Relaxed structures: P63/mmc Zn(0001) on I41/a SrWO4(001)

15 cells of Zn(0001) on 3 of SrWO4(001), with [11-20] along [110]; the film is strained by +0.8% and −3.0% in the plane and +2.7% along its normal. The learned potential PET-MAD placed the film on the substrate, for up to three pairs of terminations. DFT then relaxed up to 6 Å on each side of the interface, with the rest of the substrate held and the rest of the film rigid, and the same atoms of each slab alone.

The interface (O84Sr21W21Zn75), relaxed in r2SCAN+rVV10:
201
Lattice="5.4062 5.4062 0 -10.8124 5.4062 0 0 0 46.08" pbc="T T F"
O -0.857 1.18 7.117
O -4.556 4.234 7.116
O 0.85 4.234 7.116
O -6.263 6.586 7.117
O -0.857 6.586 7.117
O -4.556 9.64 7.116
W -0.005 0.002 8.117
Sr -2.709 2.704 8.068
Sr 2.697 2.704 8.068
W -5.411 5.408 8.117
W -0.005 5.408 8.117
Sr -2.709 8.11 8.068
O -6.702 4.533 9.034
O -1.295 4.533 9.034
O 4.111 4.533 9.034
O -9.524 6.281 9.035
O -4.118 6.281 9.035
O 1.288 6.281 9.035
O -1.272 1.89 10.023
O -4.139 3.517 10.024
O 1.267 3.517 10.024
O -6.678 7.296 10.023
O -1.272 7.296 10.023
O -4.139 8.923 10.024
W -0.002 2.703 10.985
Sr -8.112 5.406 10.997
Sr -2.705 5.406 10.997
Sr 2.701 5.406 10.997
W -5.409 8.109 10.985
W -0.002 8.109 10.985
O 0.777 1.449 11.984
O -6.186 3.958 11.984
O -0.78 3.958 11.984
O -4.629 6.856 11.984
O 0.777 6.855 11.984
O -6.186 9.364 11.984
O -1.926 1.431 12.984
O -3.48 3.975 12.984
O 1.926 3.975 12.984
O -7.332 6.837 12.984
O -1.926 6.837 12.984
O -3.48 9.382 12.984
Sr 0 0 13.972
W -2.703 2.703 13.972
W 2.703 2.703 13.972
Sr -5.406 5.406 13.972
Sr 0 5.406 13.972
W -2.703 8.109 13.972
O 1.431 1.926 14.961
O -6.837 3.48 14.961
O -1.431 3.48 14.961
O -3.975 7.332 14.961
O 1.431 7.332 14.961
O -6.837 8.886 14.961
O -1.431 0.777 15.944
O -3.975 4.629 15.944
O 1.431 4.629 15.944
O -6.837 6.183 15.944
O -1.431 6.183 15.944
O -3.975 10.035 15.944
Sr -5.406 2.703 16.933
Sr 0 2.703 16.933
W -8.109 5.406 16.933
W -2.703 5.406 16.933
W 2.703 5.406 16.933
Sr -5.406 8.109 16.933
O -7.332 4.134 17.921
O -1.926 4.134 17.921
O 3.48 4.134 17.921
O -8.887 6.678 17.921
O -3.48 6.678 17.921
O 1.926 6.678 17.921
O -0.777 1.272 18.905
O -4.629 4.134 18.905
O 0.777 4.134 18.905
O -6.183 6.678 18.905
O -0.777 6.678 18.905
O -4.629 9.54 18.905
W 0 0 19.893
Sr -2.703 2.703 19.893
Sr 2.703 2.703 19.893
W -5.406 5.406 19.893
W 0 5.406 19.893
Sr -2.703 8.109 19.893
O -6.679 4.629 20.882
O -1.272 4.629 20.882
O 4.134 4.629 20.882
O -9.54 6.183 20.882
O -4.134 6.183 20.882
O 1.272 6.183 20.882
O -1.234 1.911 21.88
O -4.171 3.492 21.898
O 1.232 3.477 21.884
O -6.65 7.329 21.868
O -1.236 7.332 21.897
O -4.159 8.901 21.865
Sr -8.103 5.414 22.837
Sr 2.693 5.396 22.834
W -5.406 2.708 22.916
W -0.004 2.696 22.904
Sr -2.698 5.413 22.852
W -5.403 8.115 22.871
O -4.578 6.858 23.843
O 0.847 1.453 23.884
O -6.246 3.963 23.89
O -0.844 3.959 23.86
O 0.849 6.858 23.875
O -6.238 9.359 23.852
O -1.81 1.382 24.723
O -3.586 4.006 24.787
O 1.797 3.991 24.756
O -7.249 6.792 24.79
O -1.788 6.844 24.781
O -3.568 9.441 24.758
W -2.721 2.655 25.632
W 2.652 2.68 25.656
W -2.627 8.19 25.657
Sr -5.346 5.482 25.846
Sr -5.435 10.778 25.835
Sr -0.028 5.372 25.86
O 1.465 1.885 26.725
O -1.54 3.425 26.695
O -6.875 3.634 26.704
O 1.533 7.212 26.659
O -3.797 7.387 26.692
O -6.996 8.909 26.679
Zn 1.099 1.903 28.946
Zn -6.525 4.015 29.072
Zn -1.436 2.633 29.24
Zn -3.987 3.328 29.416
Zn 2.886 3.694 29.447
Zn -9.019 4.773 29.448
Zn 2.165 6.226 29.378
Zn 0.375 4.399 29.49
Zn -2.178 5.13 29.453
Zn 4.701 5.532 29.467
Zn -4.724 5.825 29.474
Zn -7.222 6.562 29.451
Zn -0.383 6.933 29.47
Zn -2.907 7.643 29.471
Zn -5.416 8.37 29.454
Zn -0.365 1.533 31.82
Zn -2.888 2.242 31.802
Zn -5.428 2.972 31.795
Zn 1.429 3.311 31.814
Zn -1.091 4.032 31.779
Zn -3.619 4.756 31.817
Zn 3.231 5.132 31.797
Zn -6.151 5.474 31.822
Zn 0.716 5.851 31.813
Zn -8.677 6.217 31.79
Zn -1.814 6.568 31.831
Zn -4.344 7.288 31.811
Zn -6.869 8.01 31.811
Zn -2.526 9.092 31.803
Zn -5.057 9.817 31.817
Zn 1.062 1.881 34.119
Zn -1.461 2.601 34.119
Zn -3.984 3.322 34.119
Zn 2.864 3.683 34.119
Zn -6.506 4.043 34.119
Zn 0.341 4.403 34.119
Zn -9.029 4.764 34.119
Zn -2.182 5.124 34.119
Zn 4.666 5.485 34.119
Zn -4.704 5.845 34.119
Zn 2.144 6.205 34.119
Zn -7.227 6.566 34.119
Zn -0.379 6.926 34.119
Zn -2.902 7.647 34.119
Zn -5.425 8.368 34.119
Zn -0.369 1.512 36.466
Zn -2.892 2.233 36.466
Zn -5.415 2.954 36.466
Zn 1.433 3.314 36.466
Zn -1.09 4.035 36.466
Zn -3.613 4.756 36.466
Zn 3.235 5.117 36.466
Zn -6.136 5.477 36.466
Zn 0.712 5.837 36.466
Zn -8.659 6.198 36.466
Zn -1.811 6.558 36.466
Zn -4.334 7.279 36.466
Zn -6.856 8 36.466
Zn -2.531 9.081 36.466
Zn -5.054 9.802 36.466
Zn 1.068 1.872 38.892
Zn -1.454 2.593 38.892
Zn -3.977 3.314 38.892
Zn 2.87 3.674 38.892
Zn -6.5 4.035 38.892
Zn 0.348 4.395 38.892
Zn -9.023 4.755 38.892
Zn -2.175 5.116 38.892
Zn 4.673 5.476 38.892
Zn -4.698 5.837 38.892
Zn 2.15 6.197 38.892
Zn -7.221 6.557 38.892
Zn -0.373 6.918 38.892
Zn -2.896 7.639 38.892
Zn -5.419 8.359 38.892

The strained slab of P63/mmc Zn(0001) alone (Zn75), relaxed in r2SCAN+rVV10:
75
Lattice="5.4062 5.4062 0 -10.8124 5.4062 0 0 0 23.04" pbc="T T F"
Zn 1.057 1.902 6.82
Zn -1.466 2.623 6.818
Zn -3.989 3.344 6.818
Zn 2.859 3.704 6.819
Zn -6.512 4.064 6.819
Zn 0.336 4.425 6.819
Zn -9.035 4.785 6.821
Zn -2.187 5.146 6.819
Zn 4.661 5.506 6.818
Zn -4.71 5.867 6.818
Zn 2.138 6.227 6.818
Zn -7.233 6.588 6.819
Zn -0.385 6.948 6.82
Zn -2.908 7.669 6.819
Zn -5.431 8.389 6.817
Zn -0.384 1.538 9.209
Zn -2.907 2.259 9.208
Zn -5.43 2.98 9.209
Zn 1.418 3.34 9.208
Zn -1.105 4.061 9.209
Zn -3.627 4.782 9.208
Zn 3.22 5.142 9.209
Zn -6.15 5.502 9.208
Zn 0.698 5.863 9.209
Zn -8.673 6.223 9.209
Zn -1.826 6.584 9.207
Zn -4.349 7.305 9.209
Zn -6.871 8.025 9.209
Zn -2.546 9.107 9.21
Zn -5.07 9.827 9.208
Zn 1.054 1.904 11.514
Zn -1.469 2.625 11.514
Zn -3.992 3.346 11.514
Zn 2.856 3.706 11.514
Zn -6.515 4.067 11.514
Zn 0.333 4.427 11.514
Zn -9.038 4.788 11.514
Zn -2.19 5.148 11.514
Zn 4.658 5.508 11.514
Zn -4.713 5.869 11.514
Zn 2.135 6.229 11.514
Zn -7.236 6.59 11.514
Zn -0.388 6.95 11.514
Zn -2.911 7.671 11.514
Zn -5.434 8.392 11.514
Zn -0.377 1.536 13.861
Zn -2.9 2.257 13.861
Zn -5.423 2.978 13.861
Zn 1.425 3.338 13.861
Zn -1.098 4.059 13.861
Zn -3.621 4.78 13.861
Zn 3.227 5.14 13.861
Zn -6.144 5.501 13.861
Zn 0.704 5.861 13.861
Zn -8.667 6.221 13.861
Zn -1.819 6.582 13.861
Zn -4.342 7.303 13.861
Zn -6.865 8.024 13.861
Zn -2.54 9.105 13.861
Zn -5.063 9.826 13.861
Zn 1.06 1.896 16.287
Zn -1.463 2.616 16.287
Zn -3.986 3.337 16.287
Zn 2.862 3.698 16.287
Zn -6.509 4.058 16.287
Zn 0.339 4.419 16.287
Zn -9.032 4.779 16.287
Zn -2.184 5.139 16.287
Zn 4.664 5.5 16.287
Zn -4.707 5.86 16.287
Zn 2.141 6.221 16.287
Zn -7.229 6.581 16.287
Zn -0.382 6.941 16.287
Zn -2.905 7.662 16.287
Zn -5.427 8.383 16.287
